Relaxed surfaces of Pt2Co (P63mc)

Miller indices refer to the conventional cell with roughly a = 2.7 Å, c = 13.4 Å. A slab's termination, or an adsorbate's site, needn't be the most stable one. Unless it was free, the lattice is the bulk crystal's, which may come from another functional.

A (0001) slab (2 Co and 4 Pt atoms), relaxed in r2SCAN with the first 2 atoms held:
6
Lattice="2.7118 0 0 -1.3559 2.3484 0 0 0 25.096" pbc="T T F"
Pt 0 1.566 11.302
Pt 0 0 13.794
Pt 0 0 7.119
Co 1.356 0.783 9.204
Co 0 1.566 15.898
Pt 1.356 0.783 17.983

A (10-10) slab (10 Co and 20 Pt atoms), relaxed in r2SCAN:
30
Lattice="2.7118 0 0 0 13.3685 0 0 0 25.9622" pbc="T T F"
Pt 0 13.338 7.33
Pt 1.356 10.891 7.92
Co 1.356 2.062 8.131
Pt 0 4.197 8.667
Co 0 8.808 8.755
Pt 1.356 6.646 9.25
Pt 1.356 0 9.647
Co 0 2.129 10.327
Pt 0 10.88 10.265
Co 1.356 8.758 10.936
Pt 1.356 4.213 11.046
Pt 0 6.683 11.67
Pt 0 0.012 11.951
Pt 1.356 10.872 12.584
Co 1.356 2.103 12.662
Co 0 8.787 13.3
Pt 0 4.187 13.377
Pt 1.356 6.696 14.011
Pt 1.356 -0.001 14.292
Pt 0 10.898 14.916
Co 0 2.074 15.026
Co 1.356 8.813 15.634
Pt 1.356 4.196 15.697
Pt 0 6.684 16.315
Pt 0 13.33 16.712
Co 1.356 2.124 17.207
Pt 1.356 10.881 17.295
Co 0 8.746 17.831
Pt 0 4.207 18.041
Pt 1.356 6.654 18.632

A (10-12) slab (10 Co and 20 Pt atoms, net moment 0.1 μB), relaxed in r2SCAN with the first 8 atoms held:
30
Lattice="2.7118 0 0 0 14.1696 0 0 0 24.5147" pbc="T T F"
Pt 1.356 2.656 10.758
Co 1.356 0.163 11.541
Pt 0 9.222 12.235
Pt 0 4.748 12.322
Co 1.356 6.989 12.28
Pt 1.356 11.833 12.322
Pt 0 1.878 12.973
Co 0 13.554 13.757
Co 1.356 1.646 7.545
Pt 0 10.833 7.83
Pt 0 6.392 7.902
Pt 1.356 13.334 7.86
Co 1.356 8.57 7.976
Pt 0 3.565 8.476
Co 0 0.893 9.403
Pt 1.356 5.502 10.095
Co 0 7.763 10.058
Pt 1.356 10.014 10.051
Pt 0 12.606 10.123
Pt 1.356 8.425 14.432
Pt 1.356 3.967 14.513
Co 0 6.215 14.491
Pt 0 11.105 14.565
Pt 1.356 1.097 15.172
Co 1.356 12.715 16.125
Co 1.356 5.434 16.635
Pt 0 3.219 16.732
Pt 0 7.625 16.706
Pt 1.356 10.085 16.667
Pt 0 0.34 17.349

A (10-13) slab (10 Co and 20 Pt atoms, net moment 0.8 μB), relaxed in r2SCAN with the first 9 atoms held:
30
Lattice="2.7118 0 0 1.3559 15.1114 0 0 0 23.5691" pbc="T T F"
Pt 2.712 11.825 10.226
Pt 2.712 3.722 11.265
Pt 2.712 0.787 11.488
Co 1.356 5.945 11.552
Pt 2.712 8.161 11.834
Co 1.356 13.318 11.898
Pt 1.356 10.73 12.304
Pt 1.356 2.627 13.343
Pt 2.712 14.804 13.566
Pt 2.736 6.055 7.145
Pt 2.717 3.055 7.421
Co 1.385 8.207 7.414
Pt 2.729 10.433 7.711
Co 2.685 0.307 7.935
Pt 1.366 12.905 8.082
Pt 1.358 4.827 9.172
Pt 1.355 1.886 9.421
Co 2.696 7.019 9.515
Pt 1.359 9.255 9.762
Co 2.711 14.38 9.804
Co 2.716 4.834 13.647
Pt 1.356 7.018 13.889
Co 2.713 12.24 13.972
Pt 2.71 9.609 14.365
Pt 2.709 1.503 15.407
Pt 1.356 13.685 15.642
Co 1.34 3.73 15.674
Co 1.328 11.185 15.845
Pt 2.707 5.903 16.031
Pt 1.358 8.355 16.332

A (20-23) slab (20 Co and 40 Pt atoms, net moment 0.3 μB), relaxed in r2SCAN with the first 22 atoms held:
60
Lattice="2.7118 0 0 1.3559 27.6497 0 0 0 25.8858" pbc="T T F"
Pt 1.356 17.179 10.828
Co 2.712 8.094 10.862
Pt 1.356 5.864 11.084
Pt 1.356 26.452 11.652
Co 1.356 14.757 11.808
Pt 2.712 23.842 11.774
Pt 1.356 3.055 11.963
Co 1.356 21.619 11.998
Pt 2.712 19.389 12.22
Pt 1.356 12.327 12.787
Co 1.356 0.633 12.944
Pt 2.712 9.718 12.909
Co 1.356 7.495 13.133
Pt 2.712 16.58 13.098
Pt 2.712 5.265 13.355
Pt 2.712 25.853 13.923
Pt 1.356 23.243 14.045
Co 2.712 14.158 14.079
Pt 2.712 2.456 14.234
Co 2.712 21.021 14.269
Pt 1.356 18.791 14.491
Pt 2.712 11.729 15.058
Pt 0.004 0 7.21
Pt 2.725 25.109 7.269
Co 1.377 22.882 7.479
Co 1.324 15.915 7.699
Pt 2.725 20.717 7.684
Pt 1.36 13.469 8.216
Pt 2.717 10.98 8.381
Pt 2.702 17.906 8.484
Co 1.356 1.807 8.561
Co 1.385 8.741 8.634
Pt 2.725 6.568 8.817
Pt 2.713 27.053 9.441
Pt 1.357 24.427 9.523
Pt 2.712 3.737 9.622
Co 2.724 15.312 9.613
Co 2.717 22.194 9.775
Pt 1.359 19.953 9.932
Pt 2.715 12.92 10.533
Co 2.713 1.271 10.682
Pt 1.354 10.323 10.653
Co 2.711 0.009 15.19
Pt 1.357 9.089 15.166
Co 2.722 6.901 15.392
Pt 1.358 15.982 15.352
Pt 1.36 4.665 15.603
Pt 1.361 25.133 16.241
Pt 2.723 22.62 16.356
Pt 1.354 1.888 16.475
Co 1.367 13.491 16.455
Co 1.378 20.422 16.475
Pt 2.72 18.21 16.76
Pt 1.354 10.931 17.258
Co 2.714 27.076 17.267
Pt 2.702 8.475 17.494
Co 1.332 6.283 17.604
Pt 2.716 15.36 17.568
Pt 2.705 4.073 17.875
Pt 2.711 1.113 18.638

A (20-23) slab (20 Co and 40 Pt atoms, net moment 0.7 μB), relaxed in r2SCAN with the first 24 atoms held:
60
Lattice="2.7118 0 0 1.3559 27.6497 0 0 0 25.0069" pbc="T T F"
Pt 2.712 12.926 10.516
Pt 1.356 10.316 10.638
Co 2.712 1.231 10.673
Pt 1.356 17.179 10.828
Co 2.712 8.094 10.862
Pt 1.356 5.864 11.084
Pt 1.356 26.452 11.652
Co 1.356 14.757 11.808
Pt 2.712 23.842 11.774
Pt 1.356 3.055 11.963
Co 1.356 21.619 11.998
Pt 2.712 19.389 12.22
Pt 1.356 12.327 12.787
Co 1.356 0.633 12.944
Pt 2.712 9.718 12.909
Co 1.356 7.495 13.133
Pt 2.712 16.58 13.098
Pt 2.712 5.265 13.355
Pt 2.712 25.853 13.923
Pt 1.356 23.243 14.045
Co 2.712 14.158 14.079
Pt 2.712 2.456 14.234
Co 2.712 21.021 14.269
Pt 1.356 18.791 14.491
Pt 1.362 27.582 7.15
Pt 2.72 25.089 7.259
Co 1.375 22.876 7.471
Pt 1.374 4.41 7.565
Co 1.319 15.925 7.7
Pt 2.718 20.715 7.682
Co 1.375 1.886 8.232
Pt 1.354 13.472 8.2
Pt 2.719 10.981 8.373
Pt 2.696 17.918 8.488
Pt 2.735 6.559 8.709
Co 1.385 8.73 8.658
Pt 2.711 27.093 9.415
Pt 1.35 24.442 9.523
Co 2.702 15.314 9.606
Pt 2.719 3.62 9.717
Co 2.68 22.211 9.744
Pt 1.35 19.962 9.936
Co 0.008 0.084 15.134
Pt 2.714 11.778 15.076
Pt 1.358 9.105 15.164
Co 2.715 6.913 15.375
Pt 1.355 15.977 15.352
Pt 1.355 4.657 15.559
Pt 1.365 25.039 16.239
Pt 2.705 22.565 16.361
Co 1.35 13.505 16.506
Co 1.337 20.381 16.514
Pt 1.377 1.853 16.617
Pt 2.706 18.181 16.76
Co 2.737 27.04 17
Pt 1.359 10.938 17.258
Pt 2.724 8.481 17.487
Co 1.38 6.29 17.558
Pt 2.71 15.39 17.585
Pt 2.723 4.057 17.788

A (20-21) slab (18 Co and 36 Pt atoms), relaxed in r2SCAN with the first 20 atoms held:
54
Lattice="2.7118 0 0 1.3559 26.84 0 0 0 25.5042" pbc="T T F"
Pt 2.712 10.559 11.181
Pt 1.356 19.769 11.204
Pt 1.356 3.832 11.376
Co 2.712 15.134 11.583
Co 1.356 8.406 11.778
Pt 1.356 26.428 11.789
Pt 2.712 6.246 12.374
Pt 2.712 23.876 12.351
Pt 1.356 17.149 12.546
Co 1.356 1.611 12.752
Co 1.356 21.724 12.947
Pt 2.712 12.905 12.959
Pt 1.356 10.353 13.52
Pt 2.712 19.563 13.543
Pt 2.712 3.626 13.715
Co 1.356 14.928 13.922
Co 2.712 8.201 14.117
Pt 2.712 26.222 14.128
Pt 1.356 6.041 14.713
Pt 1.356 23.671 14.69
Pt 2.709 0.007 7.209
Pt 2.699 24.356 7.693
Co 1.374 2.024 8.191
Co 1.335 22.199 8.288
Pt 2.714 13.291 8.386
Pt 1.36 10.748 8.854
Pt 2.7 20.097 8.858
Pt 2.72 4.07 9.002
Co 1.358 15.315 9.396
Pt 2.709 26.645 9.507
Co 2.721 8.601 9.56
Pt 1.359 6.415 9.957
Pt 1.357 24.079 10.03
Pt 2.712 17.398 10.135
Co 2.72 1.845 10.428
Pt 1.357 13.094 10.671
Co 2.711 21.925 10.656
Pt 2.712 16.944 14.861
Co 2.72 1.38 15.075
Co 2.709 21.536 15.274
Pt 1.361 12.64 15.364
Pt 1.36 19.357 15.827
Pt 2.725 10.16 15.891
Pt 1.356 3.455 16.025
Co 2.715 14.728 16.118
Co 1.38 8.007 16.375
Pt 1.356 25.894 16.539
Pt 2.719 5.881 17.04
Pt 2.702 23.436 17.076
Co 1.371 1.136 17.224
Pt 1.356 16.713 17.187
Co 1.336 21.282 17.533
Pt 2.709 19.104 18.111
Pt 2.715 3.031 18.279

A (10-11) slab (10 Co and 20 Pt atoms, net moment 0.1 μB), relaxed in r2SCAN with the first 10 atoms held:
30
Lattice="2.7118 0 0 1.3559 13.5732 0 0 0 25.7394" pbc="T T F"
Pt 1.356 3.45 11.69
Pt 1.356 12.759 11.736
Pt 2.712 10.169 12.076
Co 1.356 7.973 12.485
Co 1.356 1.119 12.87
Pt 2.712 5.769 12.893
Pt 2.712 3.044 14.003
Pt 2.712 12.353 14.049
Pt 1.356 9.763 14.389
Co 2.712 7.567 14.798
Pt 1.362 13.552 7.207
Pt 2.726 11.03 7.48
Co 1.379 8.832 7.878
Pt 2.727 6.694 8.264
Co 1.359 1.893 8.394
Pt 2.715 3.9 9.285
Pt 2.713 13.157 9.483
Pt 1.354 10.545 9.783
Co 2.705 8.335 10.234
Co 2.7 1.555 10.562
Pt 1.36 6.111 10.56
Co 2.707 0.685 15.159
Pt 1.359 5.359 15.181
Pt 1.355 2.668 16.283
Pt 1.349 11.824 16.422
Pt 2.702 9.329 16.741
Co 1.336 7.148 17.034
Co 1.338 0.268 17.281
Pt 2.708 4.972 17.496
Pt 2.708 2.067 18.5

A (10-11) slab (10 Co and 20 Pt atoms, net moment 0.3 μB), relaxed in r2SCAN with the first 11 atoms held:
30
Lattice="2.7118 0 0 1.3559 13.5732 0 0 0 24.6744" pbc="T T F"
Co 1.356 1.119 10.603
Pt 2.712 5.769 10.625
Pt 2.712 3.044 11.736
Pt 2.712 12.353 11.782
Pt 1.356 9.763 12.122
Co 2.712 7.567 12.531
Co 2.712 0.712 12.916
Pt 1.356 5.363 12.938
Pt 1.356 2.637 14.049
Pt 1.356 11.947 14.095
Pt 2.712 9.356 14.435
Pt 2.72 4.005 7.231
Pt 2.716 13.072 7.2
Pt 1.361 10.586 7.528
Co 2.719 8.405 8.039
Co 2.729 1.546 8.117
Pt 1.361 6.233 8.211
Pt 1.358 3.408 9.446
Pt 1.355 12.802 9.498
Pt 2.713 10.188 9.843
Co 1.349 7.964 10.183
Co 1.359 7.174 14.83
Co 1.362 0.345 15.146
Pt 2.717 4.933 15.184
Pt 2.723 2.232 16.473
Pt 2.721 11.333 16.472
Pt 1.354 8.882 16.797
Co 2.703 6.713 17.045
Co 1.382 13.388 17.068
Pt 1.362 4.519 17.46

A (10-14) slab (12 Co and 24 Pt atoms), relaxed in r2SCAN with the first 15 atoms held:
36
Lattice="2.7118 0 0 0 16.3389 0 0 0 25.1823" pbc="T T F"
Pt 1.356 1.417 10.386
Pt 1.356 9.587 10.386
Co 0 3.585 10.953
Pt 1.356 5.747 11.515
Co 0 10.855 12.234
Pt 0 13.467 12.156
Pt 0 0.067 12.308
Pt 0 8.237 12.308
Co 1.356 2.235 12.874
Pt 0 4.397 13.437
Pt 1.356 12.116 14.077
Pt 1.356 6.886 14.229
Co 1.356 9.504 14.155
Pt 1.356 15.056 14.229
Co 0 0.885 14.796
Co 0 6.334 7.323
Pt 1.356 8.519 7.708
Pt 0 10.923 8.395
Pt 0 16.23 8.405
Pt 0 2.858 8.492
Co 0 13.44 8.565
Co 1.356 4.95 8.934
Pt 0 7.123 9.658
Pt 1.356 14.814 10.237
Co 1.356 12.171 10.296
Pt 1.356 3.03 15.331
Pt 0 10.737 15.976
Pt 0 5.519 16.128
Co 0 8.168 16.051
Pt 0 13.888 16.295
Co 1.356 16.046 16.643
Pt 0 1.752 17.345
Co 1.356 6.86 17.83
Pt 1.356 9.351 17.91
Pt 1.356 12.197 17.856
Pt 1.356 4.103 17.974

A (11-23) slab (16 Co and 32 Pt atoms), relaxed in r2SCAN with the first 18 atoms held:
48
Lattice="4.6969 0 0 2.3484 13.9736 0 0 0 24.0257" pbc="T T F"
Pt 3.131 2.43 10.353
Co 5.48 7.218 10.392
Pt 4.697 11.999 10.43
Co 3.914 0.034 11.041
Pt 3.914 9.22 11.001
Pt 4.697 4.815 11.078
Pt 0.783 2.035 11.65
Co 3.131 6.823 11.69
Pt 2.348 11.604 11.727
Pt 1.566 8.825 12.299
Co 3.914 13.613 12.338
Pt 2.348 4.42 12.376
Pt 3.131 1.641 12.947
Co 5.48 6.429 12.987
Pt 4.697 11.209 13.024
Pt 3.914 8.43 13.596
Co 6.263 13.218 13.635
Pt 4.697 4.025 13.673
Co 4.23 7.783 7.149
Pt 2.331 6.062 7.272
Pt 1.809 8.688 7.314
Co 1.813 1.251 7.532
Pt 3.071 3.416 7.819
Pt 4.733 12.843 7.902
Pt 4.007 10.063 8.333
Pt 4.687 5.636 8.426
Co 4.009 0.803 8.471
Pt 0.727 2.902 9.009
Pt 2.373 12.384 9.038
Co 3.088 7.613 9.231
Pt 6.289 9.706 9.725
Co 1.508 0.42 9.773
Pt 2.315 5.21 9.803
Pt 0.747 1.246 14.226
Co 3.067 6.041 14.242
Pt 2.357 10.733 14.304
Co 3.871 12.814 14.798
Pt 2.315 3.547 15.011
Pt 1.594 8.054 14.993
Pt 3.053 0.832 15.588
Co 5.6 5.649 15.565
Pt 4.789 10.341 15.671
Pt 3.969 7.581 16.124
Pt 4.681 3.021 16.214
Co 3.406 5.195 16.473
Pt 0.66 0.325 16.739
Pt 2.673 11.678 16.744
Co 5.08 12.645 16.84
